Relaxed structures from a DFT study of one added water molecule (whole or as two hydroxyls) in amorphous Ga-Zn oxide (Ga:Zn = 5:1)

They can include metastable forms and reference structures, such as a clean host or a free molecule. Learned potentials proposed many of the starting structures, and made any amorphous part.

A periodic cell (Ga60H2O103Zn12), relaxed in r2SCAN:
177
Lattice="12.7802 0 0 0 12.7802 0 0 0 12.7802" pbc="T T T"
O 9.957 12.476 0.045
O 0.71 2.671 0.159
Ga 9.252 10.72 0.197
Ga 0.342 7.899 0.283
Ga 5.248 8.624 0.346
O 3.135 1.508 0.398
O 5.832 0.007 0.5
H 2.689 8.183 0.451
Zn 8.458 7.309 0.579
Ga 1.265 11.326 0.602
O 6.972 4.174 0.746
O 10.648 4.186 0.69
Ga 11.761 2.692 0.811
H 0.652 5.466 0.753
O 12.669 6.065 0.843
Ga 4.043 12.742 0.825
O 2.571 4.9 0.891
O 9.519 9.068 0.955
O 8.498 1.591 1.108
O 2.086 7.728 1.09
O 4.665 7.081 1.222
Ga 5.826 5.581 1.254
Zn 2.262 3.056 1.45
O 8.224 11.637 1.737
O 11.273 1.285 1.905
O 12.392 8.397 1.94
Ga 9.67 0.226 1.961
Ga 7.658 3.002 1.951
Ga 3.221 6.223 2.047
O 5.347 9.541 1.982
Ga 6.753 0.089 2.091
Ga 11.434 5.367 2.146
O 1.162 12.35 2.113
O 7.216 6.587 2.156
O 9.915 6.577 2.158
Ga 10.576 8.349 2.247
O 12.382 3.735 2.41
O 10.865 11.55 2.517
O 3.938 12.21 2.566
O 6.34 1.874 2.669
O 4.633 5.068 2.677
Ga 12.303 12.709 2.82
Ga 1.288 8.391 2.922
O 8.771 4.008 3.036
Ga 4.089 10.412 3.002
Zn 6.207 8.074 3.142
O 2.353 9.869 3.208
O 2.181 2.355 3.31
Ga 8.41 5.82 3.39
Zn 2.477 0.336 3.516
O 2.125 6.727 3.454
Zn 7.889 10.658 3.487
O 9.104 0.962 3.651
Ga 0.242 2.832 3.848
O 6.628 12.111 3.789
Zn 9.88 2.67 3.877
O 11.678 5.969 4.031
O 7.744 8.873 3.997
O 10.487 8.925 4.004
O 12.605 1.112 4.207
Ga 10.77 10.777 4.228
Ga 5.676 1.922 4.399
Ga 5.093 5.308 4.477
O 4.99 7.254 4.465
O 0.45 8.7 4.527
O 12.391 11.441 4.648
O 4.667 3.412 4.69
O 6.904 5.158 4.764
O 4.731 10.232 4.758
Ga 2.83 3.277 4.923
O 4.526 0.582 4.97
O 11.205 3.335 5.025
O 1.08 4.038 4.974
O 8.989 6.602 5.036
Ga 11.896 7.591 5.007
Zn 1.309 10.397 5.035
O 9.205 11.233 5.001
Ga 8.514 0.294 5.305
Ga 2.062 6.5 5.296
Ga 8.993 8.49 5.348
O 1.898 12.395 5.319
Ga 5.572 11.826 5.4
O 7.169 1.915 5.494
Ga 12.248 4.904 5.555
Ga 4.494 8.566 5.66
Ga 0.055 0.137 5.828
O 3.392 5.223 5.804
O 0.393 6.457 6.056
O 2.731 8.03 6.11
Ga 7.919 5.683 6.232
O 10.748 8.17 6.348
O 9.849 1.013 6.43
O 2.759 2.158 6.372
O 7.187 12.143 6.374
Ga 3.227 0.335 6.451
O 12.722 1.788 6.791
Ga 11.004 2.608 6.782
O 8.104 9.15 6.891
Ga 7.083 2.94 6.987
O 8.48 4.183 7.136
O 1.098 10.141 7.06
O 4.531 11.935 7.077
O 11.645 4.389 7.296
O 5.069 8.854 7.291
O 11.821 12.132 7.26
O 5.627 4.053 7.51
Ga 7.948 10.9 7.459
Ga 3.823 4.63 7.566
O 7.131 6.669 7.599
Ga 1.806 8.561 7.622
Ga 1.434 2.161 7.804
O 2.097 0.393 8.028
Ga 10.371 0.228 8.147
Ga 11.265 8.023 8.093
Ga 6.649 8.494 8.063
Ga 12.559 10.772 8.186
O 2.372 3.783 8.303
O 0.293 7.737 8.405
O 10.367 2.191 8.536
O 7.556 2.142 8.557
O 9.223 11.579 8.608
Ga 6.203 5.494 8.693
Ga 5.115 11.472 8.749
O 4.414 5.906 8.817
O 6.645 10.431 8.764
O 10.442 6.611 8.913
O 11.174 9.679 8.891
Ga 11.586 5.18 8.955
Zn 8.843 3.563 9.16
O 2.591 8.207 9.248
O 0.45 2.532 9.565
Ga 2.125 12.191 9.562
O 3.537 10.962 9.667
O 0.433 5.388 9.821
O 5.87 7.966 9.816
O 8.481 8.675 9.767
O 0.688 11.072 9.763
O 5.469 0.085 9.927
O 11.288 0.293 9.883
Ga 6.712 1.412 9.948
Ga 1.564 3.968 9.968
O 7.406 5.056 9.986
Ga 1.18 7.113 10.035
Ga 9.594 10.248 9.963
Ga 11.463 2.214 10.066
Zn 8.867 6.795 10.088
Ga 4.078 7.433 10.051
O 10.669 4.125 10.203
O 2.503 0.792 10.709
O 5.748 2.668 10.92
O 2.743 6.345 10.934
Ga 6.984 9.142 10.916
O 7.96 0.605 11.028
Zn 12.604 9.77 10.968
Zn 4.019 1.933 11.115
O 2.844 3.542 11.167
O 0.012 7.832 11.256
Ga 3.832 10.362 11.375
O 8.229 10.591 11.43
O 10.847 10.582 11.371
O 8.517 3.29 11.485
Ga 6.719 4.11 11.593
O 5.652 10.372 11.64
Zn 6.705 12.011 11.647
Ga 11.365 12.418 11.592
O 10.937 1.918 11.884
Ga 9.853 4.579 11.891
O 9.198 6.258 11.89
O 3.805 8.595 11.862
Ga 3.434 5.055 12.025
Ga 9.054 1.549 12.118
O 5.255 5.253 12.136
Ga 1.49 1.246 12.152
O 0.309 12.582 12.295
O 6.902 8.132 12.492
O 0.718 9.783 12.727
O 3.052 11.42 12.71

A periodic cell (Ga60H2O103Zn12), relaxed in HSE06:
177
Lattice="12.7802 0 0 0 12.7802 0 0 0 12.7802" pbc="T T T"
O 9.966 12.468 0.051
O 0.707 2.655 0.167
Ga 9.243 10.727 0.208
Ga 0.347 7.903 0.286
O 3.135 1.5 0.393
Ga 5.238 8.609 0.35
H 2.69 8.187 0.453
O 5.823 12.776 0.516
Zn 8.458 7.324 0.573
Ga 1.261 11.329 0.592
O 10.665 4.197 0.678
Ga 11.758 2.694 0.811
O 6.954 4.159 0.751
H 0.661 5.473 0.765
Ga 4.036 12.735 0.831
O 2.574 4.906 0.889
O 12.679 6.068 0.852
O 9.528 9.077 0.962
O 8.514 1.6 1.11
O 2.088 7.737 1.09
O 4.661 7.064 1.21
Ga 5.821 5.57 1.258
Zn 2.261 3.057 1.441
O 8.227 11.649 1.741
O 11.276 1.281 1.895
Ga 7.652 2.994 1.949
O 12.393 8.386 1.943
Ga 9.669 0.235 1.967
Ga 3.221 6.224 2.046
O 5.32 9.522 1.984
Ga 6.746 0.077 2.099
Ga 11.439 5.369 2.144
O 7.214 6.581 2.149
O 1.146 12.334 2.108
O 9.921 6.577 2.166
Ga 10.579 8.348 2.252
O 12.365 3.729 2.416
O 10.861 11.562 2.533
O 3.915 12.196 2.564
O 6.353 1.86 2.681
O 4.628 5.076 2.68
Ga 12.296 12.715 2.813
Ga 1.284 8.389 2.927
O 8.753 4.009 3.035
Ga 4.083 10.405 3.013
Zn 6.21 8.072 3.148
O 2.352 9.857 3.227
O 2.173 2.352 3.303
Ga 8.406 5.821 3.383
Zn 2.454 0.326 3.511
O 2.129 6.73 3.452
Zn 7.9 10.666 3.502
O 9.102 0.967 3.66
Ga 0.237 2.826 3.844
O 6.603 12.085 3.777
Zn 9.854 2.688 3.901
O 11.673 5.958 4.037
O 7.747 8.875 3.996
O 10.483 8.93 4.003
O 12.61 1.106 4.202
Ga 10.776 10.777 4.231
Ga 5.678 1.923 4.406
Ga 5.084 5.308 4.476
O 4.985 7.252 4.466
O 0.438 8.687 4.524
O 4.655 3.409 4.671
O 12.389 11.439 4.662
O 6.89 5.164 4.766
O 4.727 10.229 4.764
Ga 2.826 3.26 4.914
O 4.534 0.582 4.974
O 11.207 3.325 5.034
O 1.081 4.026 4.966
O 8.969 6.598 5.03
Ga 11.899 7.573 5.01
Zn 1.296 10.389 5.038
O 9.215 11.241 5
Ga 8.53 0.294 5.315
Ga 2.069 6.497 5.291
Ga 8.992 8.481 5.342
O 1.897 12.399 5.325
Ga 5.572 11.826 5.399
O 7.16 1.916 5.508
Ga 12.256 4.892 5.554
Ga 4.487 8.563 5.656
Ga 0.06 0.135 5.826
O 3.395 5.221 5.804
O 0.402 6.443 6.044
O 2.727 8.027 6.108
Ga 7.902 5.685 6.228
O 10.746 8.144 6.342
Ga 3.232 0.334 6.448
O 9.855 1.013 6.441
O 2.767 2.156 6.369
O 7.197 12.132 6.357
O 12.737 1.786 6.787
Ga 11.025 2.601 6.79
O 8.107 9.147 6.885
Ga 7.079 2.94 6.994
O 8.461 4.192 7.135
O 1.092 10.132 7.062
O 4.539 11.943 7.077
O 11.65 4.388 7.296
O 5.067 8.828 7.284
O 11.836 12.145 7.272
O 5.623 4.051 7.51
Ga 7.952 10.895 7.452
Ga 3.825 4.63 7.561
O 7.13 6.667 7.601
Ga 1.804 8.557 7.618
Ga 1.446 2.156 7.8
O 2.114 0.4 8.031
Ga 11.277 8.023 8.083
Ga 6.644 8.494 8.056
Ga 10.377 0.225 8.151
Ga 12.562 10.773 8.187
O 2.386 3.771 8.305
O 0.3 7.73 8.399
O 10.375 2.191 8.534
O 7.551 2.153 8.566
O 9.227 11.574 8.6
Ga 6.207 5.488 8.689
O 6.641 10.429 8.738
Ga 5.12 11.478 8.748
O 4.421 5.904 8.806
O 10.464 6.615 8.914
O 11.177 9.678 8.872
Ga 11.595 5.178 8.954
Zn 8.839 3.574 9.155
O 2.593 8.206 9.238
O 0.442 2.54 9.555
Ga 2.13 12.198 9.563
O 3.543 10.979 9.674
O 0.444 5.388 9.812
O 5.869 7.977 9.813
O 8.483 8.69 9.778
O 0.696 11.075 9.757
O 5.491 0.082 9.917
O 11.277 0.301 9.89
Ga 6.714 1.418 9.955
Ga 1.563 3.963 9.958
O 7.393 5.043 9.987
Ga 1.189 7.112 10.033
Ga 4.084 7.436 10.024
Ga 9.597 10.254 9.961
Ga 11.46 2.215 10.064
Zn 8.902 6.821 10.095
O 10.666 4.13 10.198
O 2.493 0.805 10.706
O 5.746 2.662 10.927
O 2.761 6.361 10.926
Ga 6.981 9.152 10.918
O 7.96 0.622 11.041
Zn 12.61 9.774 10.971
Zn 4.005 1.959 11.133
O 2.832 3.564 11.171
O 0.038 7.835 11.259
Ga 3.842 10.371 11.376
O 8.235 10.597 11.438
O 10.852 10.587 11.351
O 8.517 3.301 11.499
Ga 6.713 4.106 11.594
O 5.658 10.385 11.615
Zn 6.707 12.021 11.648
Ga 11.36 12.415 11.592
O 10.931 1.927 11.881
Ga 9.854 4.582 11.888
O 9.201 6.26 11.89
O 3.809 8.614 11.873
Ga 3.432 5.072 12.024
Ga 9.057 1.563 12.122
O 5.252 5.238 12.145
Ga 1.488 1.238 12.156
O 0.307 12.581 12.288
O 6.896 8.15 12.494
O 0.697 9.788 12.741
O 3.044 11.428 12.701

A periodic cell (Ga60H2O103Zn12), relaxed in r2SCAN:
177
Lattice="12.7802 0 0 0 12.7802 0 0 0 12.7802" pbc="T T T"
H 12.474 5.263 0.006
O 3.007 11.312 0.015
O 9.971 12.537 0.086
O 0.756 2.66 0.28
Ga 9.293 10.741 0.26
H 1.267 5.226 0.376
Ga 0.509 7.777 0.367
Ga 5.095 8.51 0.417
O 0.349 9.742 0.434
O 11.009 4.519 0.542
O 3.101 1.418 0.552
Zn 8.297 7.344 0.612
O 5.817 12.716 0.585
O 6.882 4.109 0.828
Ga 1.231 11.255 0.751
Ga 11.804 2.815 0.875
O 2.694 4.801 0.895
Ga 4.02 12.666 0.887
O 9.473 9.061 0.976
O 8.481 1.594 1.164
O 4.577 6.962 1.184
Ga 5.777 5.526 1.321
O 2.025 7.686 1.409
Zn 2.376 2.996 1.541
O 12.015 7.303 1.681
O 8.252 11.659 1.784
Ga 9.677 0.277 2.01
O 11.259 1.415 1.972
Ga 7.611 2.972 2.027
O 5.282 9.467 2.022
Ga 3.158 6.183 2.08
Ga 6.742 0.073 2.167
O 7.104 6.586 2.2
Ga 10.472 8.204 2.208
O 1.175 12.35 2.221
Ga 11.376 5.542 2.308
O 9.682 6.483 2.287
O 12.349 3.896 2.488
O 10.908 11.63 2.527
O 3.95 12.199 2.647
O 6.307 1.843 2.739
O 4.601 5.047 2.753
Ga 12.312 0.031 2.86
O 8.746 3.985 3.066
Ga 1.64 8.305 3.092
Ga 4.195 10.439 3.132
Zn 6.204 8.088 3.219
O 2.163 2.392 3.409
Ga 8.308 5.801 3.461
O 2.503 9.865 3.491
Zn 7.922 10.665 3.528
Zn 2.49 0.351 3.595
O 9.115 0.978 3.705
O 2.251 6.596 3.665
O 6.614 12.066 3.83
Zn 9.88 2.698 3.932
Ga 0.215 2.922 3.918
O 10.503 8.918 3.915
O 7.77 8.877 4.013
O 11.581 6.002 4.169
O 0.334 8.782 4.239
Ga 10.803 10.764 4.192
O 12.605 1.177 4.265
Ga 5.67 1.93 4.477
Ga 5.084 5.313 4.532
O 5.018 7.246 4.55
O 12.371 11.474 4.729
O 4.665 3.419 4.772
O 6.905 5.146 4.814
O 4.886 10.197 4.855
O 4.534 0.581 5.036
Ga 2.826 3.289 5.016
Ga 11.904 7.665 4.978
O 9.249 11.226 5.005
O 11.217 3.369 5.072
O 1.081 4.109 5.071
O 8.952 6.635 5.098
Zn 1.273 10.411 5.062
Ga 8.572 0.292 5.354
Ga 8.992 8.512 5.383
O 1.885 12.43 5.389
O 7.189 1.923 5.531
Ga 2.091 6.413 5.476
Ga 5.605 11.841 5.487
Ga 12.225 4.972 5.641
Ga 4.485 8.555 5.733
Ga 0.05 0.169 5.89
O 3.432 5.198 5.958
O 0.372 6.561 6.09
O 2.679 8.073 6.111
Ga 7.929 5.695 6.288
O 10.776 8.282 6.329
O 7.237 12.177 6.41
Ga 3.225 0.336 6.522
O 9.883 1.034 6.486
O 2.777 2.167 6.456
O 12.744 1.837 6.836
Ga 11.027 2.635 6.829
O 8.099 9.182 6.932
Ga 7.135 2.927 7.031
O 8.531 4.181 7.137
O 1.034 10.138 7.08
O 4.518 11.912 7.116
O 11.638 4.434 7.347
O 5.021 8.718 7.392
O 11.862 12.195 7.381
Ga 7.961 10.933 7.521
O 5.694 4.032 7.59
Ga 3.889 4.58 7.684
O 7.184 6.677 7.665
Ga 1.79 8.582 7.659
Ga 1.439 2.182 7.88
O 2.078 0.41 8.1
Ga 11.261 8.075 8.094
Ga 6.654 8.514 8.101
Ga 10.386 0.272 8.226
Ga 12.537 10.769 8.265
O 2.413 3.769 8.398
O 0.276 7.795 8.469
O 7.662 2.146 8.596
O 10.416 2.225 8.591
O 6.608 10.496 8.745
O 9.215 11.64 8.684
Ga 6.264 5.5 8.758
Ga 5.091 11.553 8.831
O 4.481 5.873 8.904
O 10.434 6.672 8.933
O 11.115 9.716 8.906
Ga 11.597 5.253 8.99
Zn 8.897 3.637 9.134
O 2.63 8.177 9.236
O 0.451 2.584 9.638
Ga 2.063 12.204 9.626
O 5.285 0.38 9.748
O 3.487 11.009 9.682
O 0.467 5.436 9.795
O 5.941 7.96 9.848
O 8.463 8.748 9.825
O 0.651 11.054 9.868
O 11.274 0.358 9.998
Ga 6.731 1.466 9.958
O 7.504 5.04 10.007
Ga 9.597 10.282 10.019
Ga 11.473 2.274 10.149
Ga 1.582 4.01 10.051
Zn 8.84 6.859 10.108
Ga 1.241 7.135 10.078
Ga 4.133 7.451 10.068
O 10.651 4.201 10.225
O 2.467 0.769 10.799
Zn 4.051 1.876 10.829
O 5.774 2.727 10.922
O 2.809 6.326 10.949
Ga 6.938 9.227 10.953
O 7.935 0.669 11.091
O 2.903 3.505 11.187
Zn 12.625 9.827 11.206
O 0.224 7.974 11.334
O 5.664 10.612 11.347
Ga 3.853 10.4 11.373
O 10.845 10.605 11.443
O 8.25 10.635 11.513
Ga 6.761 4.118 11.646
O 8.555 3.352 11.66
Ga 11.396 12.424 11.668
O 3.909 8.628 11.753
Zn 6.823 12.052 11.814
Ga 9.852 4.679 11.911
O 9.118 6.33 11.938
O 10.945 2.048 11.98
Ga 3.547 5.027 12.001
O 5.349 5.307 12.111
Ga 9.079 1.586 12.183
Ga 1.522 1.214 12.286
O 0.328 12.534 12.402
O 6.806 8.29 12.563
O 0.548 5.739 12.689

A periodic cell (Ga60H2O103Zn12), relaxed in HSE06:
177
Lattice="12.7802 0 0 0 12.7802 0 0 0 12.7802" pbc="T T T"
H 12.478 5.262 0.018
O 3.01 11.32 0.007
O 9.98 12.529 0.092
O 0.752 2.648 0.277
Ga 9.295 10.746 0.27
H 1.27 5.233 0.372
Ga 0.503 7.78 0.37
Ga 5.092 8.503 0.422
O 0.36 9.742 0.421
O 11.02 4.522 0.532
O 3.091 1.403 0.561
Zn 8.297 7.361 0.599
O 5.811 12.703 0.607
Ga 1.233 11.254 0.735
O 6.863 4.1 0.833
Ga 11.804 2.818 0.869
O 2.693 4.803 0.889
Ga 4.016 12.661 0.9
O 9.48 9.069 0.987
O 8.5 1.606 1.167
O 4.566 6.952 1.164
Ga 5.771 5.525 1.321
O 2.01 7.682 1.42
Zn 2.371 2.994 1.532
O 12.004 7.301 1.677
O 8.258 11.673 1.788
O 11.272 1.402 1.946
Ga 9.679 0.287 2.015
Ga 7.604 2.967 2.021
O 5.261 9.451 2.03
Ga 3.153 6.183 2.072
Ga 6.74 0.063 2.182
O 7.101 6.587 2.19
Ga 10.467 8.197 2.217
O 1.161 12.327 2.215
Ga 11.375 5.543 2.309
O 9.682 6.478 2.296
O 12.326 3.887 2.492
O 10.906 11.64 2.543
O 4.597 5.062 2.749
O 3.927 12.183 2.651
Ga 12.308 0.039 2.839
O 6.323 1.83 2.752
O 8.715 3.989 3.073
Ga 1.646 8.297 3.104
Ga 4.194 10.432 3.147
Zn 6.207 8.088 3.229
O 2.149 2.387 3.403
Ga 8.296 5.805 3.458
O 2.51 9.846 3.516
Zn 7.934 10.669 3.539
Zn 2.467 0.342 3.59
O 9.114 0.984 3.714
O 2.261 6.593 3.666
O 6.591 12.036 3.82
Ga 0.2 2.912 3.914
O 10.504 8.92 3.917
Zn 9.828 2.723 3.979
O 7.777 8.877 4.016
O 11.578 5.993 4.173
O 0.33 8.763 4.237
Ga 10.814 10.76 4.194
O 12.603 1.164 4.255
Ga 5.671 1.937 4.485
Ga 5.071 5.317 4.527
O 5.012 7.249 4.554
O 4.648 3.42 4.746
O 6.888 5.161 4.814
O 12.372 11.46 4.751
O 4.882 10.196 4.866
O 4.546 0.583 5.039
Ga 2.817 3.274 5.004
Ga 11.906 7.651 4.981
O 9.262 11.23 5
O 11.214 3.359 5.081
O 1.075 4.093 5.06
O 8.934 6.631 5.097
Zn 1.265 10.398 5.069
Ga 8.594 0.284 5.362
Ga 8.992 8.502 5.385
O 1.886 12.432 5.393
O 7.18 1.931 5.545
Ga 2.096 6.411 5.474
Ga 5.607 11.843 5.489
Ga 12.23 4.961 5.638
Ga 4.477 8.555 5.733
Ga 0.054 0.162 5.884
O 3.43 5.195 5.959
O 0.377 6.546 6.079
O 2.677 8.063 6.121
Ga 7.908 5.699 6.285
O 10.776 8.26 6.327
O 2.781 2.164 6.448
O 7.251 12.167 6.393
Ga 3.23 0.336 6.516
O 9.89 1.031 6.494
O 12.758 1.83 6.826
Ga 11.049 2.627 6.836
O 8.1 9.181 6.931
Ga 7.128 2.931 7.043
O 8.51 4.193 7.136
O 1.032 10.125 7.087
O 4.526 11.925 7.115
O 11.645 4.432 7.348
O 5.019 8.704 7.386
O 11.876 12.204 7.392
Ga 7.963 10.93 7.517
O 5.688 4.035 7.595
Ga 3.889 4.589 7.683
O 7.177 6.678 7.668
Ga 1.79 8.574 7.663
Ga 1.449 2.177 7.87
O 2.094 0.417 8.1
Ga 11.273 8.073 8.089
Ga 6.646 8.518 8.095
Ga 10.394 0.268 8.229
Ga 12.542 10.771 8.265
O 2.424 3.757 8.394
O 0.284 7.777 8.464
O 7.659 2.159 8.607
O 10.425 2.221 8.586
O 6.602 10.502 8.722
O 9.223 11.631 8.677
Ga 6.264 5.499 8.759
Ga 5.095 11.567 8.832
O 4.484 5.878 8.901
O 10.453 6.673 8.934
O 11.124 9.712 8.896
Ga 11.608 5.249 8.99
Zn 8.895 3.652 9.125
O 2.628 8.178 9.238
O 0.445 2.587 9.623
Ga 2.066 12.211 9.624
O 5.288 0.403 9.725
O 3.494 11.028 9.687
O 0.478 5.43 9.795
O 5.941 7.977 9.844
O 8.467 8.763 9.838
O 0.658 11.06 9.861
O 11.265 0.362 10.005
Ga 6.735 1.473 9.966
Ga 1.582 3.998 10.037
O 7.494 5.037 10.01
Ga 9.603 10.285 10.018
Ga 11.472 2.272 10.145
Zn 8.866 6.878 10.111
Ga 1.249 7.129 10.083
Ga 4.137 7.463 10.06
O 10.648 4.203 10.216
O 2.459 0.779 10.796
Zn 4.048 1.889 10.803
O 5.778 2.726 10.93
O 2.825 6.342 10.95
Ga 6.936 9.241 10.951
O 7.932 0.684 11.106
O 2.904 3.519 11.176
Zn 12.628 9.821 11.198
O 0.236 7.969 11.336
O 5.675 10.639 11.311
Ga 3.869 10.416 11.371
O 10.85 10.607 11.43
O 8.257 10.64 11.526
Ga 6.758 4.118 11.648
O 8.555 3.368 11.678
Ga 11.393 12.421 11.668
O 3.929 8.65 11.751
Zn 6.838 12.056 11.84
Ga 9.859 4.683 11.908
O 9.127 6.333 11.935
O 10.938 2.058 11.972
Ga 3.548 5.036 11.997
O 5.348 5.297 12.117
Ga 9.081 1.601 12.187
Ga 1.523 1.206 12.29
O 0.328 12.531 12.394
O 6.801 8.312 12.562
O 0.545 5.74 12.699
